Relaxed structures: I41md NbAs(103) on C2/m Ni3Sn4(100)

3 cells of NbAs(103) on 4 of Ni3Sn4(100), with [33-1] along [021]; the film is strained by +3.3% and +0.4% in the plane and −0.9% along its normal. The learned potential PET-MAD placed the film on the substrate, for up to three pairs of terminations. DFT then relaxed up to 6 Å on each side of the interface, with the rest of the substrate held and the rest of the film rigid, and the same atoms of each slab alone.

The strained slab of I41md NbAs(103) alone (30 As and 30 Nb atoms), relaxed in r2SCAN+rVV10:
60
Lattice="8.0812 5.2005 0 -8.0812 5.2005 0 0 0 25.6" pbc="T T F"
As -0.218 3.285 7.241
As -0.218 6.752 7.241
As -0.218 10.219 7.241
As 3.445 3.285 7.739
As -4.636 5.019 7.739
As 3.445 6.752 7.739
Nb -1.959 1.552 8.016
Nb -1.959 5.019 8.016
Nb -1.959 8.486 8.016
Nb 1.512 1.552 8.379
Nb 1.512 5.019 8.379
Nb 1.512 8.486 8.379
As -2.479 3.285 9.843
As 5.603 5.019 9.843
As -2.479 6.752 9.843
As 1.037 3.285 10.325
As -7.044 5.019 10.326
As 1.037 6.752 10.326
Nb 3.68 3.285 10.363
Nb -4.401 5.018 10.363
Nb 3.68 6.752 10.363
Nb -0.89 1.552 10.99
Nb -0.89 5.019 10.99
Nb -0.89 8.486 10.99
As -4.809 3.284 12.316
As 3.273 5.018 12.316
As -4.809 6.751 12.316
As -1.316 3.286 12.914
Nb 1.357 3.285 12.946
Nb -6.725 5.018 12.946
As 6.766 5.02 12.914
As -1.316 6.753 12.914
Nb 1.357 6.752 12.946
Nb 4.838 3.285 13.548
Nb -3.244 5.018 13.548
Nb 4.838 6.752 13.548
As 0.954 1.549 14.89
As 0.954 5.016 14.89
As 0.954 8.483 14.89
As -3.694 3.282 15.424
As 4.387 5.016 15.424
As -3.694 6.749 15.424
Nb -0.965 3.283 15.557
Nb 7.117 5.016 15.557
Nb -0.964 6.75 15.557
Nb 2.456 3.284 16.237
Nb -5.625 5.017 16.237
Nb 2.456 6.751 16.237
As -1.54 1.548 17.571
As -1.54 5.015 17.571
As -1.54 8.482 17.571
Nb -3.378 3.281 17.868
Nb 4.703 5.014 17.868
Nb -3.378 6.748 17.868
Nb 0.288 3.281 18.089
Nb -7.794 5.015 18.089
Nb 0.288 6.749 18.089
As 2.228 1.549 18.371
As 2.228 5.016 18.371
As 2.228 8.483 18.371

The interface (30 As, 30 Nb, 24 Ni and 32 Sn atoms), relaxed in r2SCAN+rVV10:
116
Lattice="8.0812 5.2005 0 -8.0812 5.2005 0 0 0 38.4" pbc="T T F"
Sn -2.022 3.26 7.6
Sn 2.019 3.26 7.6
Sn -2.022 8.461 7.6
Sn 2.019 8.461 7.6
Ni -0.002 2.052 8.517
Ni -4.043 7.253 8.517
Ni -0.002 7.253 8.517
Ni 4.039 7.253 8.517
Sn -6.061 5.788 9.182
Sn -2.02 5.788 9.182
Sn 2.02 5.788 9.182
Sn 6.061 5.788 9.182
Sn -4.042 3.597 10.397
Sn -0.001 3.597 10.397
Sn 4.04 3.597 10.397
Sn -0.001 8.798 10.397
Ni -0.002 0.982 10.942
Ni -4.042 6.183 10.942
Ni -0.002 6.183 10.942
Ni 4.039 6.183 10.942
Ni -6.062 4.711 11.711
Ni -2.021 4.711 11.711
Ni 2.02 4.711 11.711
Ni 6.06 4.711 11.711
Sn -2.023 2.104 12.226
Sn 2.017 2.104 12.226
Sn -2.023 7.305 12.226
Sn 2.017 7.305 12.226
Sn -4.045 5.006 13.394
Sn 0.006 5.011 13.388
Sn 4.07 5.011 13.405
Sn -0.015 10.198 13.398
Ni -2.023 3.645 14.201
Ni 2.055 3.653 14.22
Ni 2.005 8.823 14.22
Ni -1.997 8.811 14.27
Sn -0.03 2.254 14.935
Sn -3.978 7.425 15.039
Sn 4.079 7.418 15.007
Sn -0.027 7.388 15.055
Sn -6.166 5.179 16.238
Sn -1.978 5.063 16.326
Sn 2.146 5.162 16.318
Sn 6.109 5.04 16.393
Ni 1.937 2.49 16.513
Ni -2.002 2.41 16.61
Ni 2.068 7.704 16.555
Ni -1.973 7.669 17.034
Ni -4.055 6.147 17.336
Ni 0.075 6.16 17.434
Ni 4.316 6.136 17.893
Sn 3.746 3.354 18.037
Sn 0.062 3.546 17.996
Sn -4.151 3.648 17.953
Sn 0.254 8.723 18.046
Ni -0.083 0.913 18.17
As 6.096 6.062 19.571
As -1.927 7.742 19.562
As -1.956 4.275 19.927
As -6.483 6.038 20.093
Nb -3.838 6.018 20.17
As 1.652 7.686 20.249
As 1.655 4.395 20.254
Nb -3.773 2.506 20.448
Nb 4.335 4.387 20.45
Nb -0.28 9.515 20.819
Nb -0.244 2.551 20.857
Nb -0.281 6.05 20.871
As 3.843 2.521 22.172
As -4.269 4.356 22.204
As 3.789 6.043 22.336
As -0.775 0.83 22.776
As -0.726 4.309 22.807
Nb 1.919 4.273 22.827
Nb -6.193 6.045 22.783
As -0.745 7.777 22.775
Nb 1.903 7.799 22.834
Nb -2.67 2.589 23.437
Nb 5.41 4.285 23.435
Nb -2.661 6.042 23.426
As 1.48 2.571 24.759
As -6.601 4.304 24.759
As 1.48 6.037 24.759
Nb -0.436 0.838 25.389
As -3.108 4.306 25.357
Nb -0.436 4.305 25.389
As 4.973 6.04 25.357
As -3.108 7.773 25.357
Nb -0.436 7.772 25.389
Nb 3.045 4.305 25.991
Nb -5.036 6.038 25.991
Nb 3.045 7.772 25.991
As -0.838 2.569 27.333
As -0.838 6.036 27.333
As -0.838 9.503 27.333
As 2.594 2.569 27.866
As -5.487 4.302 27.866
As 2.594 6.036 27.866
Nb -2.757 4.303 28
Nb 5.324 6.036 28
Nb -2.757 7.77 28
Nb 0.663 0.836 28.68
Nb 0.664 4.303 28.68
Nb 0.663 7.771 28.68
As -3.332 2.568 30.014
As 4.749 4.302 30.014
As -3.332 6.035 30.014
Nb 2.911 2.567 30.311
Nb -5.171 4.301 30.311
Nb 2.911 6.034 30.311
Nb -1.505 4.301 30.532
Nb 6.576 6.035 30.532
Nb -1.505 7.769 30.532
As 0.436 2.569 30.814
As 0.436 6.036 30.814
As 0.436 9.503 30.814

The interface (30 As, 30 Nb, 24 Ni and 32 Sn atoms), relaxed in r2SCAN+rVV10:
116
Lattice="8.0812 5.2005 0 -8.0812 5.2005 0 0 0 38.4" pbc="T T F"
Sn -4.043 3.753 7.637
Sn -0.003 3.752 7.637
Sn 4.038 3.753 7.637
Sn -0.003 8.953 7.637
Ni 0 1.063 8.422
Ni -4.041 6.263 8.422
Ni 0 6.263 8.422
Ni 4.04 6.264 8.422
Ni -6.063 4.776 9.094
Ni -2.022 4.776 9.094
Ni 2.018 4.776 9.094
Ni 6.059 4.776 9.094
Sn -2.022 2.205 9.389
Sn 2.018 2.205 9.389
Sn -2.022 7.406 9.389
Sn 2.018 7.406 9.389
Sn -4.041 4.99 10.708
Sn 0 4.99 10.708
Sn 4.04 4.99 10.708
Sn 0 10.19 10.708
Ni -2.02 3.611 11.542
Ni 2.021 3.611 11.542
Ni -2.02 8.811 11.542
Ni 2.02 8.811 11.542
Sn 0 2.22 12.349
Sn -4.041 7.42 12.349
Sn 0 7.42 12.349
Sn 4.041 7.42 12.349
Sn 2.016 5.145 13.538
Sn -6.016 5.158 13.492
Sn -2.008 5.15 13.549
Sn 6.028 5.159 13.507
Ni -2.022 2.549 14.014
Ni 2.045 2.53 14.006
Ni -2.026 7.746 14.049
Ni 2.023 7.76 14.024
Ni 0.013 1.073 14.815
Ni -3.974 6.259 14.897
Ni 0.006 6.286 14.871
Ni 3.985 6.266 14.854
Sn 0.03 3.67 15.325
Sn 0.01 8.885 15.287
Sn -4.036 3.651 15.38
Sn 4.018 3.665 15.401
Sn -6.003 6.445 16.407
Sn 5.976 6.476 16.401
Sn 1.994 6.573 16.549
Sn -1.947 6.5 16.572
Ni -0.052 0.091 17.271
Ni -3.971 5.128 17.444
Ni 0.075 5.065 17.45
Ni 3.962 5.178 17.49
Sn 2.002 3.493 18.009
Sn -1.851 3.551 18.004
Sn -1.908 8.967 18.021
Sn 1.844 9.12 18.044
As 4.409 6.346 19.544
As -3.697 4.655 19.737
As 4.391 2.91 19.923
As -0.159 1.169 19.996
As -0.129 4.795 20.047
Nb -5.558 6.372 20.147
As -0.097 8.02 20.241
Nb 2.601 4.72 20.388
Nb 2.593 8.022 20.435
Nb -1.997 2.909 20.808
Nb 6.108 4.635 20.869
Nb -2.009 6.384 20.93
As 2.106 2.875 22.148
As -5.96 4.684 22.16
As 2.065 6.359 22.299
Nb 0.173 1.175 22.721
Nb 0.183 4.62 22.739
As -2.462 4.62 22.776
As 5.588 6.384 22.752
As -2.445 8.119 22.814
Nb 0.203 8.125 22.8
Nb -4.399 2.922 23.411
Nb 3.69 4.628 23.41
Nb -4.387 6.375 23.396
As -0.228 2.907 24.73
As -0.228 6.374 24.73
As -0.228 9.841 24.73
As 3.264 2.909 25.327
As -4.817 4.643 25.327
As 3.264 6.376 25.327
Nb -2.144 4.641 25.359
Nb 5.937 6.375 25.359
Nb -2.144 8.108 25.359
Nb 1.337 1.174 25.962
Nb 1.337 4.641 25.962
Nb 1.337 8.108 25.962
As -2.547 2.905 27.303
As 5.535 4.639 27.303
As -2.547 6.372 27.303
As 0.886 2.905 27.837
As -7.195 4.639 27.837
As 0.886 6.372 27.837
Nb 3.616 2.906 27.97
Nb -4.465 4.639 27.97
Nb 3.616 6.373 27.97
Nb -1.045 1.173 28.65
Nb -1.045 4.64 28.65
Nb -1.045 8.107 28.65
As 3.041 4.638 29.985
As -5.041 6.372 29.985
As 3.041 8.105 29.985
Nb 1.202 2.904 30.281
Nb -6.879 4.637 30.281
Nb 1.202 6.371 30.281
Nb -3.213 4.638 30.502
Nb 4.868 6.371 30.502
Nb -3.213 8.105 30.502
As -1.273 2.906 30.784
As 6.809 4.639 30.784
As -1.273 6.373 30.784
